Relaxed crystal structures

Li2Mn2GeO5 (Imm2), relaxed in r2SCAN:
{"group": "Imm2", "cell": {"a": 16.327, "b": 3.059, "c": 4.565}, "sites": [["Ge", "2a", 0, 0, 0], ["Li", "4c", 0.3983, 0, 0.029], ["Mn", "4c", 0.2023, 0, 0.0188], ["O", "2b", 0, 0.5, 0.2267], ["O", "4c", 0.0881, 0, 0.7895], ["O", "4c", 0.3062, 0, 0.7918]]}

Li2Mn2GeO5 (Cmc21), relaxed in r2SCAN:
{"group": "Cmc2_1", "cell": {"a": 16.646, "b": 5.55, "c": 4.971}, "sites": [["Ge", "4a", 0, 0.1745, 0.5], ["Li", "8b", 0.1009, 0.3423, 0.0115], ["Mn", "8b", 0.2011, 0.1687, 0.5012], ["O", "4a", 0, 0.1283, 0.8611], ["O", "8b", 0.0866, 0.3224, 0.4047], ["O", "8b", 0.1938, 0.1817, 0.9101]]}

Li2Mn2GeO5 (Pnma), relaxed in r2SCAN:
{"group": "Pnma", "cell": {"a": 4.602, "b": 17.181, "c": 5.684}, "sites": [["Ge", "4c", 0.8002, 0.75, 0.9285], ["Li", "8d", 0.2928, 0.8504, 0.0923], ["Mn", "8d", 0.7576, 0.9489, 0.9207], ["O", "4c", 0.1868, 0.75, 0.8763], ["O", "8d", 0.7165, 0.835, 0.0732], ["O", "8d", 0.2427, 0.9444, 0.9336]]}

Li2Zn2GeO5 (Pnma), no spin, relaxed in r2SCAN:
{"group": "Pnma", "cell": {"a": 4.954, "b": 16.124, "c": 5.606}, "sites": [["Ge", "4c", 0.8057, 0.75, 0.9225], ["Li", "8d", 0.3186, 0.8546, 0.0955], ["Zn", "8d", 0.8052, 0.9489, 0.9065], ["O", "4c", 0.1672, 0.75, 0.8768], ["O", "8d", 0.7105, 0.839, 0.072], ["O", "8d", 0.2141, 0.9463, 0.925]]}

Na2Mn2GeO5 (Pnma), relaxed in r2SCAN:
{"group": "Pnma", "cell": {"a": 4.673, "b": 17.234, "c": 6.475}, "sites": [["Ge", "4c", 0.8026, 0.75, 0.9088], ["Na", "8d", 0.2587, 0.8528, 0.0977], ["Mn", "8d", 0.7531, 0.9529, 0.9028], ["O", "4c", 0.1823, 0.75, 0.8535], ["O", "8d", 0.7449, 0.8353, 0.0445], ["O", "8d", 0.2482, 0.9574, 0.903]]}

Na2Mn2GeTe5 (Pnma), relaxed in r2SCAN:
{"group": "Pnma", "cell": {"a": 7.226, "b": 22.097, "c": 8.67}, "sites": [["Ge", "4c", 0.879, 0.75, 0.8995], ["Na", "8d", 0.3576, 0.8658, 0.0926], ["Mn", "8d", 0.8871, 0.9519, 0.8982], ["Te", "4c", 0.2493, 0.75, 0.8849], ["Te", "8d", 0.79, 0.8469, 0.0473], ["Te", "8d", 0.2526, 0.9715, 0.8884]]}

Li2Mn2GeO5 (P21), relaxed in r2SCAN:
{"group": "P2_1", "cell": {"a": 5.592, "b": 5.117, "c": 8.534, "beta": 109.2}, "sites": [["Ge", "2a", 0.0763, 0.5, 0.8005], ["Li", "2a", 0.6707, 0.4959, 0.0086], ["Li", "2a", 0.8714, 0.4898, 0.4028], ["Mn", "2a", 0.2744, 0.491, 0.1993], ["Mn", "2a", 0.4628, 0.4911, 0.6027], ["O", "2a", 0.0699, 0.8439, 0.7978], ["O", "2a", 0.6822, 0.8847, 0.0229], ["O", "2a", 0.2225, 0.8931, 0.1893], ["O", "2a", 0.8785, 0.8774, 0.3797], ["O", "2a", 0.4593, 0.8849, 0.5993]]}

Li2Mn2GeO5 (Cm), relaxed in r2SCAN:
{"group": "Cm", "cell": {"a": 5.523, "b": 9.828, "c": 12.972, "beta": 98.89}, "sites": [["Mn", "2a", 0, 0, 0], ["Mn", "4b", 0.0257, 0.331, 0.0004], ["Mn", "2a", 0.729, 0, 0.2088], ["Mn", "4b", 0.7303, 0.3317, 0.2161], ["Ge", "2a", 0.1345, 0, 0.415], ["Ge", "2a", 0.872, 0, 0.606], ["Ge", "2a", 0.2976, 0, 0.7934], ["Li", "4b", 0.1412, 0.3335, 0.4215], ["Li", "4b", 0.8958, 0.3231, 0.6091], ["Li", "4b", 0.2731, 0.3215, 0.7966], ["O", "2a", 0.0546, 0, 0.1596], ["O", "4b", 0.044, 0.3327, 0.1594], ["O", "2a", 0.8169, 0, 0.37], ["O", "4b", 0.7743, 0.3507, 0.3776], ["O", "2a", 0.165, 0, 0.5555], ["O", "4b", 0.2221, 0.3492, 0.5703], ["O", "2a", 0.9682, 0, 0.7456], ["O", "4b", 0.9187, 0.3494, 0.756], ["O", "2a", 0.3193, 0, 0.9333], ["O", "4b", 0.3349, 0.3314, 0.9465]]}

Mg3Mn2Ge2Te7 (P3m1), relaxed in r2SCAN:
{"group": "P3m1", "cell": {"a": 4.433, "c": 25.851}, "sites": [["Mg", "1b", "1/3", "2/3", 0.0438], ["Mg", "1c", "2/3", "1/3", 0.1914], ["Mg", "1c", "2/3", "1/3", 0.6237], ["Mn", "1a", 0, 0, 0.3364], ["Mn", "1b", "1/3", "2/3", 0.4785], ["Ge", "1a", 0, 0, 0.7844], ["Ge", "1c", "2/3", "1/3", 0.9171], ["Te", "1a", 0, 0, 0.0008], ["Te", "1b", "1/3", "2/3", 0.1519], ["Te", "1c", "2/3", "1/3", 0.3], ["Te", "1a", 0, 0, 0.4422], ["Te", "1b", "1/3", "2/3", 0.5843], ["Te", "1c", "2/3", "1/3", 0.7323], ["Te", "1b", "1/3", "2/3", 0.8634]]}

Li2Mn2GeTe5 (Cmc21), relaxed in r2SCAN:
{"group": "Cmc2_1", "cell": {"a": 22.015, "b": 7.779, "c": 7.273}, "sites": [["Ge", "4a", 0, 0.1655, 0.5], ["Li", "8b", 0.1012, 0.3285, 0.0183], ["Mn", "8b", 0.1997, 0.152, 0.5255], ["Te", "4a", 0, 0.1526, 0.8723], ["Te", "8b", 0.0967, 0.3261, 0.4016], ["Te", "8b", 0.2031, 0.1721, 0.8966]]}

Zn4CoMnGe3Te9 (Cm), relaxed in r2SCAN:
{"group": "Cm", "cell": {"a": 22.301, "b": 4.28, "c": 11.06, "beta": 102.97}, "sites": [["Zn", "2a", 0.899, 0, 0.09], ["Zn", "2a", 0.23, 0, 0.0841], ["Zn", "2a", 0.5647, 0, 0.0899], ["Zn", "2a", 0.155, 0, 0.414], ["Mn", "2a", 0.8246, 0, 0.4191], ["Co", "2a", 0.4902, 0, 0.4174], ["Ge", "2a", 0.086, 0, 0.7883], ["Ge", "2a", 0.422, 0, 0.7977], ["Ge", "2a", 0.7531, 0, 0.7955], ["Te", "2a", -0.0007, 0, -0.002], ["Te", "2a", 0.3329, 0, 0.0002], ["Te", "2a", 0.6643, 0, -0.0046], ["Te", "2a", 0.93, 0, 0.337], ["Te", "2a", 0.256, 0, 0.3301], ["Te", "2a", 0.5896, 0, 0.3365], ["Te", "2a", 0.8512, 0, 0.6708], ["Te", "2a", 0.5159, 0, 0.6581], ["Te", "2a", 0.1838, 0, 0.6628]]}

Zn4CoMnGe3Te9 (Cm), relaxed in HSE06:
{"group": "Cm", "cell": {"a": 22.432, "b": 4.309, "c": 11.076, "beta": 103.01}, "sites": [["Zn", "2a", 0.899, 0, 0.09], ["Zn", "2a", 0.2304, 0, 0.0853], ["Zn", "2a", 0.5652, 0, 0.091], ["Zn", "2a", 0.1564, 0, 0.4185], ["Mn", "2a", 0.8252, 0, 0.4224], ["Co", "2a", 0.4917, 0, 0.4213], ["Ge", "2a", 0.0869, 0, 0.7946], ["Ge", "2a", 0.4219, 0, 0.8024], ["Ge", "2a", 0.7533, 0, 0.7992], ["Te", "2a", -0.0001, 0, -0.0012], ["Te", "2a", 0.3331, 0, 0], ["Te", "2a", 0.6648, 0, -0.0041], ["Te", "2a", 0.93, 0, 0.3373], ["Te", "2a", 0.2564, 0, 0.3319], ["Te", "2a", 0.5919, 0, 0.3386], ["Te", "2a", 0.8518, 0, 0.6767], ["Te", "2a", 0.5169, 0, 0.6668], ["Te", "2a", 0.1845, 0, 0.6681]]}
